Relaxed structures: MgSn2As2

In MgSn2As2, a fraction x of the Sn atoms was replaced by Pb. Every composition used one cell of 10 atoms with 4 of these sites, and the atoms and the lattice relaxed.

MgSn2As2 (C2/m), relaxed in PBEsol:
{"group": "C2/m", "cell": {"a": 6.981, "b": 4.041, "c": 8.698, "beta": 105.69}, "sites": [["As", "4i", 0.1036, 0.5, 0.8098], ["Mg", "2a", 0, 0, 0], ["Sn", "4i", 0.2098, 0, 0.6339]]}

MgSn2As2 (C2/m), relaxed in r2SCAN:
{"group": "C2/m", "cell": {"a": 7.008, "b": 4.065, "c": 8.796, "beta": 105.59}, "sites": [["As", "4i", 0.1043, 0.5, 0.81], ["Mg", "2a", 0, 0, 0], ["Sn", "4i", 0.2111, 0, 0.6363]]}

MgSn2As2 (C2/m), relaxed in HSE12s:
{"group": "C2/m", "cell": {"a": 6.995, "b": 4.053, "c": 8.8, "beta": 105.6}, "sites": [["As", "4i", 0.1037, 0.5, 0.8083], ["Mg", "2a", 0, 0, 0], ["Sn", "4i", 0.2108, 0, 0.6367]]}

MgSn2As2 (C2/m), relaxed in HSE06:
{"group": "C2/m", "cell": {"a": 7.0, "b": 4.059, "c": 8.802, "beta": 105.6}, "sites": [["As", "4i", 0.1042, 0.5, 0.8093], ["Mg", "2a", 0, 0, 0], ["Sn", "4i", 0.2111, 0, 0.637]]}

Mg2Sn3PbAs4 (Pm), relaxed in r2SCAN:
{"group": "Pm", "cell": {"a": 7.051, "b": 4.086, "c": 8.954, "beta": 105.38}, "sites": [["As", "1a", 0.3866, 0, 0.1857], ["As", "1a", 0.6017, 0, 0.8123], ["As", "1b", 0.1081, 0.5, 0.8101], ["As", "1b", 0.8986, 0.5, 0.175], ["Mg", "1a", 0.0044, 0, 0.0022], ["Mg", "1b", 0.4984, 0.5, 0.009], ["Pb", "1a", 0.7909, 0, 0.3605], ["Sn", "1a", 0.2169, 0, 0.641], ["Sn", "1b", 0.2827, 0.5, 0.3572], ["Sn", "1b", 0.7117, 0.5, 0.6471]]}

Mg2Sn3PbAs4 (Pm), relaxed in HSE06:
{"group": "Pm", "cell": {"a": 7.042, "b": 4.082, "c": 8.952, "beta": 105.4}, "sites": [["As", "1a", 0.3866, 0, 0.1869], ["As", "1a", 0.6015, 0, 0.8118], ["As", "1b", 0.1082, 0.5, 0.8093], ["As", "1b", 0.8989, 0.5, 0.1751], ["Mg", "1a", 0.0047, 0, 0.0019], ["Mg", "1b", 0.4979, 0.5, 0.0094], ["Pb", "1a", 0.791, 0, 0.3596], ["Sn", "1a", 0.217, 0, 0.6413], ["Sn", "1b", 0.2826, 0.5, 0.3573], ["Sn", "1b", 0.7117, 0.5, 0.6474]]}

MgSnPbAs2 (Cm), relaxed in PBEsol:
{"group": "Cm", "cell": {"a": 7.051, "b": 4.087, "c": 8.932, "beta": 105.46}, "sites": [["As", "2a", 0.1095, 0.5, 0.8268], ["As", "2a", 0.3951, 0, 0.1879], ["Mg", "2a", 0.4979, 0.5, 0.9917], ["Pb", "2a", 0.212, 0, 0.64], ["Sn", "2a", 0.2855, 0.5, 0.3536]]}

MgSnPbAs2 (Cm), relaxed in r2SCAN:
{"group": "Cm", "cell": {"a": 7.073, "b": 4.097, "c": 9.189, "beta": 105.04}, "sites": [["As", "2a", 0.1103, 0.5, 0.8296], ["As", "2a", 0.3948, 0, 0.1873], ["Mg", "2a", 0.4973, 0.5, 0.989], ["Pb", "2a", 0.2148, 0, 0.6469], ["Sn", "2a", 0.2827, 0.5, 0.3473]]}

MgSnPbAs2 (Cm), relaxed in HSE12s:
{"group": "Cm", "cell": {"a": 7.062, "b": 4.093, "c": 9.161, "beta": 105.1}, "sites": [["As", "2a", 0.1099, 0.5, 0.828], ["As", "2a", 0.3951, 0, 0.1892], ["Mg", "2a", 0.4975, 0.5, 0.9886], ["Pb", "2a", 0.2144, 0, 0.6462], ["Sn", "2a", 0.283, 0.5, 0.348]]}

MgSnPbAs2 (Cm), relaxed in HSE06:
{"group": "Cm", "cell": {"a": 7.064, "b": 4.095, "c": 9.175, "beta": 105.07}, "sites": [["As", "2a", 0.1103, 0.5, 0.8288], ["As", "2a", 0.3947, 0, 0.188], ["Mg", "2a", 0.4975, 0.5, 0.9888], ["Pb", "2a", 0.2147, 0, 0.6468], ["Sn", "2a", 0.2828, 0.5, 0.3475]]}

Mg2SnPb3As4 (Pm), relaxed in r2SCAN:
{"group": "Pm", "cell": {"a": 7.099, "b": 4.102, "c": 9.354, "beta": 104.77}, "sites": [["As", "1a", 0.3869, 0, 0.1813], ["As", "1a", 0.6082, 0, 0.8307], ["As", "1b", 0.1126, 0.5, 0.8304], ["As", "1b", 0.8972, 0.5, 0.1739], ["Mg", "1a", 0.0008, 0, 0.9936], ["Mg", "1b", 0.4965, 0.5, 0.9959], ["Pb", "1a", 0.2187, 0, 0.6522], ["Pb", "1a", 0.7846, 0, 0.3459], ["Pb", "1b", 0.7173, 0.5, 0.6567], ["Sn", "1b", 0.2771, 0.5, 0.3394]]}

Mg2SnPb3As4 (Pm), relaxed in HSE06:
{"group": "Pm", "cell": {"a": 7.093, "b": 4.102, "c": 9.334, "beta": 104.87}, "sites": [["As", "1a", 0.3863, 0, 0.1826], ["As", "1a", 0.6078, 0, 0.8301], ["As", "1b", 0.113, 0.5, 0.8295], ["As", "1b", 0.8976, 0.5, 0.1742], ["Mg", "1a", 0.0015, 0, 0.9931], ["Mg", "1b", 0.4964, 0.5, 0.9963], ["Pb", "1a", 0.2185, 0, 0.6516], ["Pb", "1a", 0.7848, 0, 0.3453], ["Pb", "1b", 0.7167, 0.5, 0.6567], ["Sn", "1b", 0.2774, 0.5, 0.3407]]}

MgPb2As2 (C2/m), relaxed in PBEsol:
{"group": "C2/m", "cell": {"a": 7.102, "b": 4.113, "c": 9.16, "beta": 105.16}, "sites": [["As", "4i", 0.1095, 0.5, 0.8282], ["Mg", "2a", 0, 0, 0], ["Pb", "4i", 0.2159, 0, 0.6516]]}

MgPb2As2 (C2/m), relaxed in r2SCAN:
{"group": "C2/m", "cell": {"a": 7.116, "b": 4.114, "c": 9.51, "beta": 104.5}, "sites": [["As", "4i", 0.1109, 0.5, 0.831], ["Mg", "2a", 0, 0, 0], ["Pb", "4i", 0.2205, 0, 0.6608]]}

MgPb2As2 (C2/m), relaxed in HSE12s:
{"group": "C2/m", "cell": {"a": 7.108, "b": 4.11, "c": 9.485, "beta": 104.6}, "sites": [["As", "4i", 0.1104, 0.5, 0.8297], ["Mg", "2a", 0, 0, 0], ["Pb", "4i", 0.22, 0, 0.6606]]}

MgPb2As2 (C2/m), relaxed in HSE06:
{"group": "C2/m", "cell": {"a": 7.111, "b": 4.112, "c": 9.505, "beta": 104.55}, "sites": [["As", "4i", 0.1108, 0.5, 0.8307], ["Mg", "2a", 0, 0, 0], ["Pb", "4i", 0.2205, 0, 0.6614]]}
